Relaxed point defects in Ag2InGaTe2Se2 (C2)

Each is one defect in a periodic cell, named by the atoms that it adds and removes. Nearby atoms may have rearranged, and its site needn't be the most stable one. Unless it was free, the lattice is the bulk crystal's, which may come from another functional.

One interstitial F atom (Ag12FGa6In6Se12Te12, charge +1), loosely relaxed in HSE06:
49
Lattice="8.9067 5.9254 4.4916 8.9067 -5.9254 4.4916 8.6755 0 -8.7232" pbc="T T T"
Te 13.138 1.624 -6.436
Se 10.762 -1.485 -4.482
Ag 13.017 -0.127 -4.327
In 8.624 0.027 -4.297
Se 15.482 4.405 -4.332
Se 15.334 -1.474 -4.204
Ga 15.143 -2.948 -2.33
Ag 19.685 -2.814 -2.167
Ag 11.043 -2.682 -2.188
Te 13.104 -4.495 -2.084
Te 13.167 1.457 -2.063
Te 17.719 1.612 -2.06
Te 17.368 -4.275 -2.042
Te 8.84 1.613 -2.029
Te 21.968 1.562 -2
Ga 11.045 2.969 -1.962
Ag 15.346 3.094 -2.015
Ga 19.861 3.1 -2.035
F 14.639 -1.823 -0.884
Ag 18.401 -0.419 -0.464
Se 6.677 -1.494 -0.121
Ag 9.03 -0.233 -0.008
Ag 0.103 -0.045 -0.002
In 4.548 0.038 0.021
Se 10.986 4.417 -0.008
Se 11.302 -1.548 0.236
In 22.191 -0.133 0.169
In 13.523 -0.046 0.226
Ag 13.235 5.8 0.192
Se 15.453 4.381 0.331
Se 20.273 -1.867 0.365
Se 16.125 -0.56 0.966
Ag 6.66 -2.821 2.197
Te 17.289 1.314 2.248
Te 8.724 1.507 2.176
Te 9.002 -4.304 2.29
Te 13.351 -4.248 2.271
Ga 11.145 -2.853 2.26
Te 13.156 1.66 2.405
Ga 6.643 3.039 2.396
Ga 15.269 3.105 2.385
Ag 10.852 3.218 2.405
Ag 15.529 -2.595 2.567
Se 11.029 -1.491 4.283
In 8.862 -0.045 4.43
Ag 13.243 -0.092 4.514
In 17.705 -0.121 4.66
Se 11.267 4.505 4.708
Se 15.509 -1.443 4.947

One interstitial F atom (Ag12FGa6In6Se12Te12, atomic moments summing to 0.7 μB), loosely relaxed in HSE06:
49
Lattice="8.9067 5.9254 4.4916 8.9067 -5.9254 4.4916 8.6755 0 -8.7232" pbc="T T T"
Ag 8.743 -0.031 -8.652
Te 13.179 1.635 -6.425
Se 10.847 -1.47 -4.467
Se 15.421 -1.517 -4.411
Ag 13.133 -0.127 -4.316
In 8.689 0.024 -4.321
Se 15.434 4.417 -4.306
Ga 15.166 -2.918 -2.492
Ag 19.756 -2.807 -2.152
Te 13.128 -4.436 -2.133
Ag 10.915 -2.727 -2.107
Te 17.398 -4.205 -2.023
Te 13.155 1.45 -2.045
Te 17.692 1.549 -2.007
Te 21.928 1.525 -2.03
Te 8.896 1.564 -2.024
Ga 11.061 2.999 -2.025
Ag 15.351 3.064 -2.012
Ga 19.817 3.063 -1.98
F 14.498 -1.579 -1.365
Se 6.68 -1.423 -0.143
Se 10.994 4.43 -0.06
Ag 9.078 -0.202 0.068
Ag 18.061 -0.136 0.075
In 4.483 -0.031 0.089
Ag 13.285 5.771 0.065
In 13.572 -0.12 0.22
In 22.125 -0.145 0.164
Se 11.326 -1.55 0.29
Se 15.517 4.4 0.308
Se 20.076 -1.711 0.353
Se 15.849 -0.972 1.118
Ag 6.649 -2.913 2.023
Te 8.778 1.562 2.223
Te 8.991 -4.363 2.313
Te 13.217 -4.422 2.293
Ga 11.111 -2.872 2.295
Te 17.539 1.578 2.347
Te 13.245 1.735 2.331
Ga 6.673 3.077 2.403
Ga 15.399 3.114 2.373
Ag 10.933 3.258 2.377
Ag 15.424 -2.944 2.753
Se 11.099 -1.479 4.292
In 8.917 -0.056 4.443
Ag 13.332 -0.046 4.399
In 17.728 -0.066 4.567
Se 11.202 4.461 4.761
Se 15.554 -1.446 4.938

One interstitial F atom (Ag12FGa6In6Se12Te12, charge -1), relaxed in HSE06:
49
Lattice="8.9067 5.9254 4.4916 8.9067 -5.9254 4.4916 8.6755 0 -8.7232" pbc="T T T"
Te 13.193 1.605 -6.412
Se 10.864 -1.49 -4.457
Ag 13.183 -0.244 -4.375
Se 15.347 4.412 -4.428
In 8.725 0.027 -4.244
Se 15.49 -1.518 -4.072
F 13.021 4.462 -2.202
Te 17.481 -4.396 -2.071
Ag 19.747 -2.846 -2.053
Ag 10.947 -2.699 -2.055
Te 13.13 1.369 -2.121
Te 9.067 1.697 -2.092
Ag 15.326 3.04 -2.058
Ga 11.346 3.316 -2.133
Te 13.253 -4.201 -1.989
Ga 15.411 -2.811 -2.021
Te 17.7 1.631 -2.006
Ga 19.862 3.059 -1.967
Te 21.966 1.542 -1.876
Se 6.586 -1.476 -0.078
Ag 8.828 -0.085 -0.043
Se 10.94 4.438 0.033
Se 15.413 -1.528 0.058
In 4.426 -0.007 0.067
Ag 13.21 5.852 0.15
Se 19.8 -1.486 0.242
In 13.264 -0.054 0.191
Ag 17.58 -0.057 0.157
Se 15.502 4.431 0.348
Se 11.084 -1.477 0.357
In 22.027 -0.139 0.426
Ag 6.628 -2.805 2.25
Te 8.761 1.556 2.219
Te 13.227 -4.309 2.336
Ga 6.655 3.1 2.278
Te 8.946 -4.327 2.36
Ag 15.588 -2.871 2.419
Ga 11.074 -2.836 2.352
Te 13.359 1.6 2.412
Te 17.61 1.613 2.366
Ag 11.029 3.115 2.358
Ga 15.475 3.115 2.37
Se 11.07 -1.475 4.374
In 8.917 0.006 4.492
Ag 8.935 5.745 4.461
Ag 13.311 -0.068 4.615
In 17.717 -0.018 4.592
Se 15.563 -1.49 4.74
Se 11.214 4.403 4.725
